Relaxed surfaces of ZrPd2Zn (Pmmn)

Miller indices refer to the conventional cell with roughly a = 4.7 Å, b = 5.8 Å, c = 4.8 Å. A slab's termination, or an adsorbate's site, needn't be the most stable one. Unless it was free, the lattice is the bulk crystal's, which may come from another functional.

A (001) slab (12 Pd, 6 Zn and 6 Zr atoms), relaxed in r2SCAN:
24
Lattice="4.6962 0 0 0 5.7183 0 0 0 27.6302" pbc="T T F"
Pd 1.174 2.875 7.564
Pd 1.174 5.703 7.564
Zn 3.522 4.289 7.827
Zr 3.522 1.43 8.265
Zr 1.174 4.289 9.773
Zn 1.174 1.43 10.057
Pd 3.522 2.867 10.54
Pd 3.522 5.71 10.54
Pd 1.174 2.868 12.29
Pd 1.174 5.709 12.29
Zn 3.522 4.289 12.86
Zr 3.522 1.43 12.993
Zr 1.174 4.289 14.638
Zn 1.174 1.43 14.77
Pd 3.522 0.009 15.34
Pd 3.522 2.85 15.34
Pd 1.174 0.008 17.09
Pd 1.174 2.851 17.09
Zn 3.522 4.289 17.573
Zr 3.522 1.43 17.858
Zr 1.174 4.289 19.365
Zn 1.174 1.43 19.803
Pd 3.522 0.016 20.067
Pd 3.522 2.843 20.067

A (100) slab (12 Pd, 6 Zn and 6 Zr atoms), relaxed in r2SCAN:
24
Lattice="4.7861 0 0 0 5.7183 0 0 0 26.7406" pbc="T T F"
Pd 1.222 0.064 7.529
Zn 3.581 1.43 7.475
Pd 1.222 2.795 7.529
Zr 3.647 4.289 7.611
Zr 0.68 1.43 9.821
Zn 0.851 4.289 9.757
Pd 3.15 2.862 9.874
Pd 3.15 5.716 9.874
Pd 1.485 0.018 12.17
Pd 1.485 2.841 12.17
Zr 3.934 4.289 12.203
Zn 3.78 1.43 12.275
Zr 0.852 1.43 14.537
Zn 1.006 4.289 14.466
Pd 3.301 2.877 14.571
Pd 3.301 5.7 14.571
Pd 1.636 0.002 16.866
Pd 1.636 2.857 16.866
Zr 4.107 4.289 16.92
Zn 3.935 1.43 16.984
Zr 1.139 1.43 19.129
Pd 3.564 2.923 19.211
Pd 3.564 5.654 19.211
Zn 1.205 4.289 19.266

A (121) slab (20 Pd, 10 Zn and 10 Zr atoms), relaxed in r2SCAN:
40
Lattice="6.7053 0 0 -0.1271 8.8116 0 0 0 24.0605" pbc="T T F"
Zn 3.301 0.773 7.639
Zr 6.394 1.019 7.616
Pd 4.615 3.151 7.631
Zn 3.059 5.408 7.556
Pd 1.288 7.554 7.592
Zr -0.028 5.106 7.815
Pd 4.952 7.394 7.844
Pd 1.74 2.995 7.882
Pd 1.374 0.847 9.733
Zn 6.447 2.981 9.742
Pd 4.64 5.227 9.69
Zr 2.94 7.482 9.697
Zn -0.059 7.196 9.846
Pd 5.218 0.528 10.031
Zr 3.501 2.644 10
Pd 1.689 4.967 9.956
Zr 6.318 4.978 11.848
Pd 1.385 2.726 11.872
Pd 4.678 7.137 11.89
Zn 3.179 0.47 11.972
Zn 3.399 4.63 12.089
Zr 0.26 0.123 12.212
Pd 5.193 2.375 12.189
Pd 1.773 6.775 12.17
Pd 1.36 4.572 14.029
Pd 4.889 0.133 14.104
Zr 3.078 2.457 14.06
Zn 6.51 6.716 14.215
Zn 0.131 2.119 14.319
Pd 5.204 4.254 14.327
Zr 3.511 6.43 14.364
Pd 1.811 8.685 14.371
Pd 4.838 2.106 16.179
Pd 1.5 6.518 16.217
Zr 6.479 8.806 16.245
Pd 1.964 1.95 16.429
Zr 0.184 4.082 16.445
Zn 3.277 4.327 16.422
Pd 5.163 6.359 16.468
Zn 3.392 8.505 16.505

A (021) slab (20 Pd, 10 Zn and 10 Zr atoms), relaxed in r2SCAN:
40
Lattice="4.6962 0 0 0 11.1501 0 0 0 25.8201" pbc="T T F"
Zn 3.522 1.433 7.513
Pd 3.522 4.234 7.722
Zr 3.522 7.117 7.701
Pd 3.522 9.894 7.731
Pd 1.174 5.877 8.336
Pd 1.174 0.343 8.407
Zr 1.174 3.025 8.385
Zn 1.174 8.822 8.37
Zr 3.522 0.038 10.048
Zn 3.522 5.457 9.979
Pd 3.522 2.77 10.105
Pd 3.522 8.314 10.059
Zr 1.174 7.033 10.788
Zn 1.174 1.594 10.912
Pd 1.174 4.282 10.883
Pd 1.174 9.85 10.891
Zn 3.522 9.567 12.448
Pd 3.522 1.288 12.504
Zr 3.522 4.147 12.525
Pd 3.522 6.887 12.471
Pd 1.174 2.821 13.316
Pd 1.174 8.372 13.349
Zr 1.174 11.112 13.295
Zn 1.174 5.692 13.372
Zn 3.522 2.515 14.909
Pd 3.522 5.409 14.929
Pd 3.522 10.977 14.937
Zr 3.522 8.226 15.032
Pd 1.174 1.339 15.715
Zr 1.174 4.071 15.772
Pd 1.174 6.945 15.761
Zn 1.174 9.801 15.841
Zr 3.522 1.083 17.435
Pd 3.522 3.765 17.413
Zn 3.522 6.437 17.45
Pd 3.522 9.382 17.484
Pd 1.174 5.364 18.089
Zr 1.174 8.142 18.119
Pd 1.174 11.025 18.098
Zn 1.174 2.676 18.307
